Relaxed structures: Re(0001) on TiN(110) (rock salt structure)

The metal film is strained to fit the substrate, and the learned potential PET-MAD placed it. DFT then relaxed the substrate's upper half and the film's two nearest planes, with the rest of the film rigid.

The substrate's slab alone (42 N and 42 Ti atoms), relaxed in r2SCAN+rVV10:
84
Lattice="-5.9753 4.2251 0 -8.9629 -8.4503 0 0 0 27.1995" pbc="T T F"
N -13.445 -4.224 5.5
N -10.457 -4.224 5.5
N -7.469 -4.224 5.5
N -4.482 -4.224 5.5
N -7.469 0.001 5.5
N -4.482 0.001 5.5
N -1.494 0.001 5.5
Ti -10.457 -6.338 5.639
Ti -7.469 -6.338 5.639
Ti -10.457 -2.113 5.639
Ti -7.469 -2.113 5.639
Ti -4.482 -2.113 5.639
Ti -7.469 2.112 5.639
Ti -4.482 2.112 5.639
N -8.963 -6.338 6.949
Ti -11.951 -4.225 6.859
Ti -8.964 -4.225 6.859
Ti -5.976 -4.225 6.859
N -11.951 -2.113 6.949
N -8.963 -2.113 6.949
N -5.975 -2.113 6.949
N -2.988 -2.113 6.949
Ti -8.964 0 6.859
Ti -5.976 0 6.859
Ti -2.989 0 6.859
Ti -0.001 0 6.859
N -5.975 2.113 6.949
N -2.988 2.113 6.949
Ti -10.457 -6.338 8.447
Ti -7.469 -6.338 8.447
N -13.444 -4.225 8.447
N -10.457 -4.225 8.447
N -7.469 -4.225 8.447
N -4.481 -4.225 8.447
Ti -10.457 -2.112 8.447
Ti -7.469 -2.112 8.447
Ti -4.481 -2.112 8.447
N -7.469 0 8.447
N -4.481 0 8.447
N -1.494 0 8.447
Ti -7.469 2.113 8.447
Ti -4.481 2.113 8.447
N -8.963 -6.338 9.945
N -11.95 -2.113 9.945
N -8.963 -2.113 9.945
N -5.975 -2.113 9.945
N -2.988 -2.113 9.945
N -5.975 2.112 9.945
N -2.988 2.112 9.945
Ti -11.95 -4.225 9.972
Ti -8.963 -4.225 9.972
Ti -5.975 -4.225 9.972
Ti -8.963 0 9.972
Ti -5.975 0 9.972
Ti -2.987 0 9.972
Ti 0 0 9.972
Ti -10.457 -6.338 11.543
Ti -7.469 -6.338 11.543
N -13.445 -4.226 11.46
N -10.457 -4.226 11.46
N -7.469 -4.226 11.46
N -4.482 -4.226 11.46
Ti -10.457 -2.113 11.543
Ti -7.469 -2.113 11.543
Ti -4.482 -2.113 11.543
N -7.469 -0.001 11.46
N -4.482 0 11.46
N -1.494 0 11.46
Ti -7.469 2.112 11.543
Ti -4.482 2.112 11.543
Ti -11.951 -4.226 12.769
Ti -8.963 -4.226 12.769
Ti -5.976 -4.226 12.769
Ti -8.963 -0.001 12.769
Ti -5.976 -0.001 12.769
Ti -2.988 -0.001 12.769
Ti 0 -0.001 12.769
N -8.963 -6.338 12.901
N -11.951 -2.113 12.901
N -8.963 -2.113 12.901
N -5.975 -2.113 12.901
N -2.988 -2.113 12.901
N -5.975 2.112 12.901
N -2.988 2.112 12.901

The strained film alone (52 Re atoms), relaxed in r2SCAN+rVV10:
52
Lattice="-5.9753 4.2251 0 -8.9629 -8.4503 0 0 0 27.1995" pbc="T T F"
Re -8.43 -7.49 15.31
Re -12.796 -5.54 15.31
Re -10.038 -5.215 15.31
Re -7.281 -4.89 15.31
Re -11.647 -2.94 15.31
Re -8.889 -2.615 15.31
Re -6.132 -2.29 15.31
Re -3.374 -1.965 15.31
Re -10.498 -0.34 15.31
Re -7.74 -0.015 15.31
Re -4.982 0.31 15.31
Re -2.225 0.635 15.31
Re -6.591 2.585 15.31
Re -9.884 -6.84 17.366
Re -7.126 -6.515 17.366
Re -11.493 -4.565 17.366
Re -8.735 -4.24 17.366
Re -5.977 -3.915 17.366
Re -10.344 -1.965 17.366
Re -7.586 -1.639 17.366
Re -4.828 -1.314 17.366
Re -2.07 -0.989 17.366
Re -9.195 0.636 17.366
Re -6.437 0.961 17.366
Re -3.679 1.286 17.366
Re -5.288 3.561 17.366
Re -8.401 -7.501 19.629
Re -12.768 -5.551 19.629
Re -10.01 -5.226 19.629
Re -7.252 -4.901 19.629
Re -11.619 -2.951 19.629
Re -8.861 -2.626 19.629
Re -6.103 -2.301 19.629
Re -3.345 -1.976 19.629
Re -10.47 -0.351 19.629
Re -7.712 -0.026 19.629
Re -4.954 0.299 19.629
Re -2.196 0.624 19.629
Re -6.563 2.574 19.629
Re -9.857 -6.851 21.854
Re -7.099 -6.526 21.854
Re -11.466 -4.576 21.854
Re -8.708 -4.251 21.854
Re -5.95 -3.926 21.854
Re -10.316 -1.976 21.854
Re -7.559 -1.651 21.854
Re -4.801 -1.326 21.854
Re -2.043 -1.001 21.854
Re -9.167 0.624 21.854
Re -6.41 0.949 21.854
Re -3.652 1.274 21.854
Re -5.261 3.549 21.854
